Relaxed structures: Zn0.125Cd0.875Se/Cd0.125Mg0.875Se on Zn0.25Cd0.75Se(001)

Each layer is strained to the substrate's lattice, and an alloy is one quasirandom cell.

A superlattice of the two layers (Cd24Mg20Se48Zn4), relaxed in r2SCAN:
96
Lattice="8.4825 0 0 0 8.4825 0 0 0 36.0696" pbc="T T T"
Cd 4.265 0.016 0.783
Zn 8.456 0.026 0.777
Cd 4.268 4.235 0.787
Cd 8.453 4.24 0.756
Se 2.006 0.002 2.18
Se 6.47 0.119 2.276
Se 2.113 4.251 2.288
Se 6.368 4.131 2.383
Cd 2.107 2.094 3.797
Zn 6.386 2.1 3.786
Cd 2.098 6.4 3.797
Cd 6.377 6.396 3.769
Se 4.359 2.108 5.221
Se 8.371 2.121 5.255
Se 4.244 6.366 5.331
Se 8.472 6.361 5.365
Cd 4.259 0.028 6.865
Cd 8.463 0.031 6.873
Cd 4.262 4.207 6.871
Cd 8.467 4.209 6.884
Se 2.119 0.008 8.422
Se 6.361 0 8.454
Se 2.116 4.237 8.455
Se 6.37 4.24 8.486
Cd 2.087 2.104 10.025
Cd 6.395 2.102 10.036
Cd 2.084 6.384 10.037
Cd 6.391 6.38 10.044
Se 4.24 2.112 11.542
Se 4.245 6.365 11.575
Se 0 2.009 11.657
Se 8.47 6.483 11.689
Cd 4.274 0.015 13.137
Zn 8.462 0.026 13.131
Cd 4.279 4.221 13.11
Cd 8.457 4.231 13.11
Se 2.013 0.007 14.529
Se 6.477 0.108 14.633
Se 2.131 4.235 14.62
Se 6.364 4.127 14.725
Zn 6.384 2.096 16.128
Cd 2.115 6.389 16.124
Cd 6.376 6.384 16.124
Cd 2.12 2.094 16.152
Se 4.367 2.094 17.589
Se 8.374 2.16 17.598
Se 0.009 6.307 17.697
Se 4.242 6.375 17.691
Mg 4.26 0.017 19.11
Mg 4.259 4.213 19.079
Mg 8.475 4.21 19.146
Cd 8.478 0.02 19.154
Se 2.193 0.014 20.639
Se 2.142 4.212 20.57
Se 6.35 4.288 20.576
Se 6.301 8.429 20.646
Mg 2.131 2.131 22.084
Cd 6.353 2.137 22.125
Mg 2.133 6.339 22.052
Mg 6.357 6.34 22.116
Se 0.019 6.356 23.54
Se 0.066 2.12 23.608
Se 4.175 2.122 23.627
Se 4.228 6.353 23.556
Mg 0.009 4.255 25.033
Mg 4.234 4.256 25.035
Mg 0.008 8.462 25.033
Mg 4.233 8.462 25.035
Se 2.125 4.244 26.489
Se 6.358 4.241 26.474
Se 2.122 8.476 26.504
Se 6.359 8.479 26.489
Mg 2.135 2.128 27.946
Mg 6.343 2.127 27.946
Mg 2.135 6.353 27.943
Mg 6.342 6.352 27.944
Se 4.236 2.138 29.439
Se 0 2.183 29.371
Se 0.002 6.294 29.351
Se 4.233 6.347 29.422
Mg 0.011 4.249 30.894
Mg 4.218 4.252 30.927
Cd 0.019 8.47 30.856
Mg 4.219 8.476 30.862
Se 6.376 4.313 32.339
Se 6.309 8.418 32.331
Se 2.092 4.261 32.409
Se 2.169 8.469 32.405
Mg 2.089 2.113 33.833
Cd 6.381 2.115 33.82
Mg 2.091 6.378 33.901
Mg 6.379 6.378 33.869
Se 4.187 2.131 35.28
Se 4.254 6.361 35.288
Se 0.038 2.014 35.378
Se 8.454 6.487 35.389
